Relaxed structures: GaAs/In0.25Al0.0625Ga0.6875As on In0.25Al0.0625Ga0.6875As(001)

Each layer is strained to the substrate's lattice, and an alloy is one quasirandom cell.

Bulk GaAs, strained in its (001) plane (GaAs), relaxed in r2SCAN+rVV10:
{"group": "I-4m2", "cell": {"a": 4.074, "c": 5.55}, "sites": [["As", "2d", 0, 0.5, 0.75], ["Ga", "2a", 0, 0, 0]]}

Bulk In0.25Al0.0625Ga0.6875As, strained in its (001) plane (1 Al, 16 As, 11 Ga and 4 In atoms), relaxed in r2SCAN+rVV10:
32
Lattice="8.1473 0 0 0 8.1473 0 0 0 11.5213" pbc="T T T"
Ga 4.094 4.091 0.707
In 8.124 4.088 0.696
Ga 4.093 8.132 0.701
In 8.122 8.133 0.693
As 2.137 8.056 2.134
As 6.003 0.001 2.223
As 6.019 4.071 2.248
As 2.127 4.169 2.159
In 2.081 2.025 3.625
Ga 6.052 2.02 3.637
Ga 2.091 6.129 3.621
Ga 6.064 6.126 3.628
As 8.051 1.943 5.041
As 0.004 6.199 4.957
As 4.077 6.112 5.09
As 4.159 2.04 5.175
Ga 4.092 4.094 6.514
In 8.137 4.093 6.503
Ga 4.088 8.13 6.508
Ga 8.13 8.125 6.494
As 2.05 0.002 7.896
As 6.095 8.131 7.919
As 2.146 4.072 7.98
As 6.01 4.083 8.001
Al 2.084 2.021 9.336
Ga 6.058 2.017 9.339
Ga 2.093 6.128 9.328
Ga 6.065 6.125 9.335
As -0.001 2.037 10.624
As 8.143 6.11 10.604
As 4.071 2.024 10.825
As 4.093 6.124 10.801

A superlattice of the two layers (1 Al, 48 As, 40 Ga and 7 In atoms), relaxed in r2SCAN:
96
Lattice="8.1473 0 0 0 8.1473 0 0 0 33.9306" pbc="T T T"
Ga 4.088 4.093 0.715
Ga 8.127 4.09 0.673
Ga 4.088 8.128 0.714
Ga 8.127 8.127 0.66
As 2.024 4.076 2.059
As 6.119 4.095 2.096
As 2.022 8.144 2.056
As 6.122 8.125 2.093
Ga 2.029 2.035 3.447
Ga 6.117 2.035 3.455
Ga 2.029 6.111 3.454
Ga 6.117 6.112 3.489
As 0.002 2.037 4.843
As 4.071 2.036 4.834
As 4.065 6.11 4.847
As 0.008 6.11 4.858
Ga 0.004 0.002 6.23
Ga 4.071 0.002 6.229
Ga 0.004 4.071 6.231
Ga 4.071 4.071 6.229
As 2.035 0.001 7.614
As 6.114 0 7.61
As 2.035 4.071 7.615
As 6.114 4.073 7.611
Ga 2.033 2.036 8.995
Ga 6.117 2.036 8.995
Ga 2.033 6.111 8.996
Ga 6.117 6.111 8.996
As 0.004 2.035 10.39
As 4.073 2.036 10.358
As 0.002 6.112 10.395
As 4.074 6.111 10.364
Ga 4.073 0.004 11.737
Ga 4.073 4.07 11.733
Ga 0.005 0.003 11.786
Ga 0.005 4.07 11.779
As 6.086 0.009 13.137
As 2.064 4.071 13.145
As 6.088 4.065 13.129
As 2.066 0.003 13.152
Ga 2.079 2.041 14.541
Ga 6.072 2.041 14.531
Ga 2.081 6.107 14.529
Ga 6.077 6.107 14.494
As 8.146 2.041 15.833
As 8.132 6.108 15.795
As 4.08 2.047 16.004
As 4.102 6.102 15.963
Ga 4.097 4.096 17.413
In 8.121 4.092 17.413
Ga 4.096 8.129 17.373
In 8.119 8.132 17.404
As 2.147 8.054 18.816
As 5.993 0.001 18.914
As 2.13 4.175 18.856
As 6.015 4.073 18.952
In 2.083 2.023 20.307
Ga 6.046 2.018 20.327
Ga 2.094 6.134 20.308
Ga 6.059 6.129 20.32
As 0.005 6.201 21.637
As 8.052 1.942 21.718
As 4.075 6.113 21.778
As 4.155 2.04 21.861
Ga 4.09 4.094 23.194
In 8.138 4.093 23.177
Ga 4.086 8.131 23.188
Ga 8.131 8.126 23.168
As 2.049 0.002 24.568
As 6.096 8.132 24.588
As 2.145 4.071 24.656
As 6.01 4.083 24.674
Al 2.084 2.018 26.005
Ga 6.057 2.015 26.006
Ga 2.092 6.13 25.996
Ga 6.063 6.128 26.001
As 8.146 2.034 27.284
As 8.141 6.112 27.265
As 4.071 2.015 27.491
As 4.092 6.131 27.468
Ga 4.093 4.089 28.875
In 8.122 4.087 28.866
Ga 4.093 8.131 28.904
In 8.122 8.133 28.874
As 2.128 4.169 30.316
As 2.123 8.055 30.329
As 6.02 0.001 30.419
As 6.015 4.071 30.407
In 2.063 2.042 31.796
Ga 6.066 2.038 31.81
Ga 2.071 6.109 31.795
Ga 6.075 6.107 31.801
As 8.05 2.04 33.245
As 4.073 6.11 33.233
As 8.146 6.104 33.16
As 4.157 2.038 33.32
